Relaxed structures: I-42d ZnCN2(110) on Fd-3m Si(111)

3 cells of ZnCN2(110) on 8 of Si(111), with [1-1-1] along [1-21]; the film is strained by +2.8% and −1.1% in the plane and −2.2% along its normal. The learned potential PET-MAD placed the film on the substrate, for up to three pairs of terminations. DFT then relaxed up to 6 Å on each side of the interface, with the rest of the substrate held and the rest of the film rigid, and the same atoms of each slab alone.

The interface (36 C, 8 H, 72 N, 128 Si and 36 Zn atoms), relaxed in r2SCAN+rVV10:
280
Lattice="0 6.6516 0 -15.3612 0 0 0 0 56" pbc="T T F"
H -15.35 0.006 6.757
H -11.509 0.006 6.757
H -7.669 0.006 6.757
H -3.829 0.006 6.757
H -13.43 3.332 6.757
H -9.589 3.332 6.757
H -5.749 3.332 6.757
H -1.909 3.332 6.757
Si -15.352 0.004 8.251
Si -11.512 0.004 8.251
Si -7.672 0.004 8.251
Si -3.832 0.004 8.251
Si -13.432 3.33 8.251
Si -9.592 3.33 8.251
Si -5.752 3.33 8.251
Si -1.911 3.33 8.251
Si -13.433 1.111 9.007
Si -9.593 1.111 9.007
Si -5.753 1.111 9.007
Si -1.913 1.111 9.007
Si -15.354 4.437 9.007
Si -11.513 4.437 9.007
Si -7.673 4.437 9.007
Si -3.833 4.437 9.007
Si -13.432 1.112 11.356
Si -9.591 1.112 11.356
Si -5.751 1.112 11.356
Si -1.911 1.112 11.356
Si -15.352 4.438 11.356
Si -11.512 4.438 11.356
Si -7.671 4.438 11.356
Si -3.831 4.438 11.356
Si -15.352 2.22 12.136
Si -11.511 2.22 12.136
Si -7.671 2.22 12.136
Si -3.831 2.22 12.136
Si -13.431 5.546 12.136
Si -9.591 5.546 12.136
Si -5.751 5.546 12.136
Si -1.911 5.546 12.136
Si -11.521 2.217 14.482
Si -7.681 2.217 14.482
Si -3.84 2.217 14.482
Si 0 2.217 14.482
Si -13.441 5.543 14.482
Si -9.601 5.543 14.482
Si -5.76 5.543 14.482
Si -1.92 5.543 14.482
Si -11.521 0 15.266
Si -7.681 0 15.266
Si -3.84 0 15.266
Si 0 0 15.266
Si -13.441 3.326 15.266
Si -9.601 3.326 15.266
Si -5.76 3.326 15.266
Si -1.92 3.326 15.266
Si -11.521 0 17.618
Si -7.681 0 17.618
Si -3.84 0 17.618
Si 0 0 17.618
Si -13.441 3.326 17.618
Si -9.601 3.326 17.618
Si -5.76 3.326 17.618
Si -1.92 3.326 17.618
Si -13.441 1.109 18.402
Si -9.601 1.109 18.402
Si -5.76 1.109 18.402
Si -1.92 1.109 18.402
Si -11.521 4.434 18.402
Si -7.681 4.434 18.402
Si -3.84 4.434 18.402
Si 0 4.434 18.402
Si -13.441 1.109 20.754
Si -9.601 1.109 20.754
Si -5.76 1.109 20.754
Si -1.92 1.109 20.754
Si -11.521 4.434 20.754
Si -7.681 4.434 20.754
Si -3.84 4.434 20.754
Si 0 4.434 20.754
Si -11.521 2.217 21.538
Si -7.681 2.217 21.538
Si -3.84 2.217 21.538
Si 0 2.217 21.538
Si -13.441 5.543 21.538
Si -9.601 5.543 21.538
Si -5.76 5.543 21.538
Si -1.92 5.543 21.538
Si -11.521 2.217 23.889
Si -7.681 2.217 23.889
Si -3.84 2.217 23.889
Si 0 2.217 23.889
Si -13.441 5.543 23.889
Si -9.601 5.543 23.889
Si -5.76 5.543 23.889
Si -1.92 5.543 23.889
Si -11.521 0 24.673
Si -7.681 0 24.673
Si -3.84 0 24.673
Si 0 0 24.673
Si -13.441 3.326 24.673
Si -9.601 3.326 24.673
Si -5.76 3.326 24.673
Si -1.92 3.326 24.673
Si -7.69 0.02 27.038
Si -3.835 0.033 27.028
Si -13.452 3.303 26.986
Si -1.911 3.335 27.023
Si -5.779 3.367 27.029
Si -11.524 6.63 27.04
Si -0.027 6.636 27.018
Si -9.586 3.292 27.063
Si -13.476 1.094 27.756
Si -1.926 1.135 27.844
Si -5.756 1.15 27.788
Si -15.344 4.417 27.803
Si -11.534 4.384 27.762
Si -3.839 4.457 27.771
Si -9.602 1.063 27.912
Si -7.684 4.479 27.868
Si -13.479 0.976 30.074
Si -5.745 1.249 30.14
Si -11.67 4.297 30.074
Si -15.241 4.469 30.142
Si -3.747 4.524 30.114
Si -1.915 1.132 30.224
Si -9.653 1.003 30.316
Si -7.657 4.469 30.265
Si -11.636 2.068 30.949
Si -15.313 2.238 30.901
Si -1.816 5.534 30.937
Si -5.614 5.709 30.885
Si -7.681 2.223 30.999
Si -3.831 2.359 30.964
Si -9.777 5.307 30.974
Si -13.386 5.535 31.097
N -10.12 4.759 32.702
N -5.258 6.088 32.727
N 0 2.276 32.762
N -3.94 2.532 32.79
Zn -11.915 1.073 33.111
Zn -7.561 3.102 33.148
C -11.166 4.234 33.206
Zn -1.359 5.434 33.228
C -0.893 1.563 33.294
C -6.238 5.609 33.334
C -3.404 3.4 33.531
Zn -3.814 0.678 33.706
N -1.736 0.835 33.752
N -12.072 3.688 33.756
N -7.206 5.065 33.813
Zn -14.055 3.445 33.88
N -10.076 0.752 34.022
N -14.936 5.257 34.035
Zn -9.106 5.654 34.142
C -14.088 6.124 34.213
N -2.883 4.205 34.26
C -9.295 1.612 34.386
N -13.195 0.278 34.454
N -8.467 2.454 34.735
N -4.174 0.743 35.678
N -14.383 2.932 35.844
C -5.333 0.614 36.085
N -9.323 5.222 36.051
C -0.181 2.779 36.202
Zn -2.483 4.319 36.327
Zn -12.785 0.081 36.437
C -10.497 5.115 36.386
N -6.492 0.517 36.467
Zn -7.647 2.219 36.536
N -1.364 2.663 36.519
N -11.686 5.037 36.664
N -1.464 5.984 36.714
Zn -2.509 1.058 36.84
N -11.67 1.674 36.832
N -6.512 3.821 36.801
Zn -12.748 3.375 36.882
Zn -7.58 5.534 36.919
C -0.284 6.125 37.044
C -10.489 1.722 37.147
C -5.318 3.93 37.067
N -4.148 4.086 37.395
N -14.497 6.315 37.423
N -9.321 1.793 37.512
N -2.916 1.279 38.853
N -13.157 3.496 38.853
N -8.036 5.713 38.853
C -3.755 0.491 39.264
C -13.996 2.708 39.264
C -8.876 4.925 39.264
Zn -9.118 2.164 39.45
Zn -3.998 4.381 39.45
Zn -14.238 6.598 39.45
N -14.819 1.885 39.641
N -9.699 4.103 39.641
N -4.578 6.32 39.641
N -7.136 1.885 39.674
N -2.016 4.103 39.674
N -12.257 6.32 39.674
Zn -1.437 2.163 39.867
Zn -11.678 4.381 39.867
Zn -6.558 6.598 39.867
C -11.434 0.491 40.054
C -6.314 2.708 40.054
C -1.193 4.926 40.054
N -10.597 1.28 40.469
N -5.476 3.497 40.469
N -0.356 5.715 40.469
N -1.644 1.886 41.866
N -11.885 4.103 41.866
N -6.764 6.32 41.866
C -2.791 1.777 42.27
C -13.032 3.994 42.27
C -7.911 6.211 42.27
Zn -10.201 1.168 42.457
Zn -5.081 3.385 42.457
Zn -15.322 5.602 42.457
N -3.956 1.698 42.638
N -14.196 3.915 42.638
N -9.076 6.132 42.638
N -14.193 0.589 42.693
N -9.073 2.806 42.693
N -3.952 5.023 42.693
Zn -5.079 0.059 42.874
Zn -15.32 2.276 42.874
Zn -10.2 4.493 42.874
C -13.03 0.667 43.056
C -7.909 2.885 43.056
C -2.789 5.102 43.056
N -11.885 0.776 43.462
N -6.764 2.994 43.462
N -1.644 5.211 43.462
N -5.434 0.113 44.879
N -0.314 2.33 44.879
N -10.555 4.547 44.879
C -1.224 1.629 45.285
C -11.465 3.847 45.285
C -6.345 6.064 45.285
Zn -11.723 1.139 45.439
Zn -6.603 3.357 45.439
Zn -1.482 5.574 45.439
N -9.783 0.878 45.713
N -2.111 0.865 45.659
N -12.351 3.082 45.659
N -4.663 3.095 45.713
N -14.903 5.313 45.713
N -7.231 5.299 45.659
Zn -4.084 1.177 45.847
Zn -14.325 3.394 45.847
Zn -9.205 5.611 45.847
C -8.873 1.631 46.05
C -3.753 3.849 46.05
C -13.994 6.066 46.05
N -13.058 0.096 46.424
N -7.938 2.313 46.424
N -2.817 4.53 46.424
N -4.178 0.805 47.849
N -14.419 3.023 47.849
N -9.299 5.24 47.849
C -5.309 0.589 48.249
C -0.189 2.807 48.249
C -10.43 5.024 48.249
Zn -2.346 0.98 48.445
Zn -12.587 3.197 48.445
Zn -7.467 5.414 48.445
Zn -7.593 2.149 48.482
Zn -2.473 4.366 48.482
Zn -12.714 6.583 48.482
N -6.484 0.434 48.557
N -1.363 2.651 48.557
N -11.604 4.869 48.557
N -11.697 1.553 48.838
N -6.577 3.77 48.838
N -1.456 5.987 48.838
C -10.46 1.65 49.035
C -5.339 3.867 49.035
C -0.219 6.084 49.035
N -9.294 1.755 49.245
N -4.173 3.972 49.245
N -14.414 6.189 49.245

The strained slab of I-42d ZnCN2(110) alone (36 C, 72 N and 36 Zn atoms), relaxed in r2SCAN+rVV10:
144
Lattice="0 6.6516 0 -15.3612 0 0 0 0 30.24" pbc="T T F"
N -5.552 0.257 6.989
N -0.431 2.474 6.989
N -10.672 4.691 6.989
C -1.314 1.72 7.25
C -11.554 3.937 7.249
C -6.434 6.155 7.249
N -2.226 0.881 7.484
N -12.466 3.098 7.484
N -7.346 5.316 7.484
N -9.874 0.947 7.769
Zn -4.118 1.205 7.806
N -4.754 3.164 7.769
Zn -14.359 3.422 7.806
N -14.995 5.381 7.769
Zn -9.238 5.639 7.806
Zn -11.765 1.356 7.859
Zn -6.645 3.573 7.859
Zn -1.524 5.791 7.859
C -8.953 1.694 8.083
C -3.833 3.911 8.084
C -14.073 6.128 8.084
N -13.121 0.131 8.474
N -8.001 2.349 8.474
N -2.881 4.566 8.474
N -4.214 0.835 9.877
N -14.455 3.052 9.877
N -9.334 5.269 9.877
C -5.354 0.646 10.265
C -0.234 2.863 10.265
C -10.475 5.08 10.265
Zn -7.64 2.162 10.471
Zn -2.519 4.379 10.471
Zn -12.76 6.596 10.471
N -6.53 0.505 10.601
N -1.409 2.723 10.601
N -11.65 4.94 10.601
N -11.675 1.624 10.673
N -6.554 3.841 10.673
N -1.434 6.058 10.673
Zn -2.531 1.116 10.842
Zn -12.772 3.333 10.842
Zn -7.652 5.55 10.842
C -10.501 1.731 11.028
C -5.38 3.948 11.028
C -0.26 6.166 11.028
N -9.353 1.876 11.422
N -4.233 4.093 11.422
N -14.474 6.31 11.422
N -2.953 1.273 12.831
N -13.193 3.49 12.831
N -8.073 5.708 12.831
C -3.792 0.485 13.242
C -14.033 2.702 13.242
C -8.912 4.919 13.242
Zn -9.155 2.158 13.428
Zn -4.034 4.375 13.428
Zn -14.275 6.592 13.428
N -14.856 1.879 13.619
N -9.735 4.097 13.619
N -4.615 6.314 13.619
N -7.173 1.88 13.652
N -2.053 4.097 13.652
N -12.293 6.314 13.652
Zn -1.474 2.158 13.845
Zn -11.715 4.375 13.845
Zn -6.594 6.592 13.845
C -11.471 0.485 14.032
C -6.35 2.702 14.032
C -1.23 4.92 14.032
N -10.633 1.274 14.447
N -5.513 3.491 14.447
N -0.393 5.709 14.447
N -1.68 1.88 15.844
N -11.921 4.097 15.844
N -6.801 6.314 15.844
C -2.828 1.771 16.248
C -13.068 3.988 16.248
C -7.948 6.205 16.248
Zn -10.238 1.162 16.434
Zn -5.117 3.379 16.434
Zn -15.358 5.596 16.434
N -3.992 1.692 16.615
N -14.233 3.909 16.615
N -9.113 6.126 16.615
N -14.23 0.583 16.671
N -9.109 2.8 16.671
N -3.989 5.018 16.671
Zn -5.116 0.053 16.851
Zn -15.357 2.27 16.851
Zn -10.236 4.487 16.851
C -13.066 0.662 17.034
C -7.946 2.879 17.034
C -2.826 5.096 17.034
N -11.921 0.77 17.44
N -6.801 2.988 17.44
N -1.681 5.205 17.44
N -5.471 0.107 18.857
N -0.35 2.324 18.857
N -10.591 4.541 18.857
C -1.261 1.624 19.263
C -11.502 3.841 19.263
C -6.381 6.058 19.263
Zn -11.76 1.134 19.417
Zn -6.639 3.351 19.417
Zn -1.519 5.568 19.417
N -2.147 0.859 19.637
N -12.388 3.076 19.637
N -7.268 5.293 19.637
N -9.82 0.872 19.691
N -4.699 3.09 19.691
N -14.94 5.307 19.691
Zn -4.121 1.171 19.824
Zn -14.362 3.388 19.824
Zn -9.241 5.605 19.824
C -8.91 1.625 20.027
C -3.79 3.843 20.027
C -14.03 6.06 20.027
N -13.095 0.09 20.402
N -7.974 2.307 20.402
N -2.854 4.524 20.402
N -4.215 0.8 21.827
N -14.456 3.017 21.827
N -9.335 5.234 21.827
C -5.346 0.584 22.227
C -0.225 2.801 22.227
C -10.466 5.018 22.227
Zn -2.383 0.974 22.422
Zn -12.624 3.191 22.422
Zn -7.503 5.408 22.422
N -6.521 0.428 22.535
Zn -7.63 2.143 22.46
N -1.4 2.646 22.535
Zn -2.51 4.36 22.46
N -11.641 4.863 22.535
Zn -12.75 6.577 22.46
N -11.734 1.547 22.816
N -6.613 3.764 22.816
N -1.493 5.981 22.816
C -10.496 1.644 23.013
C -5.376 3.861 23.013
C -0.256 6.079 23.013
N -9.33 1.749 23.223
N -4.21 3.966 23.223
N -14.451 6.184 23.223
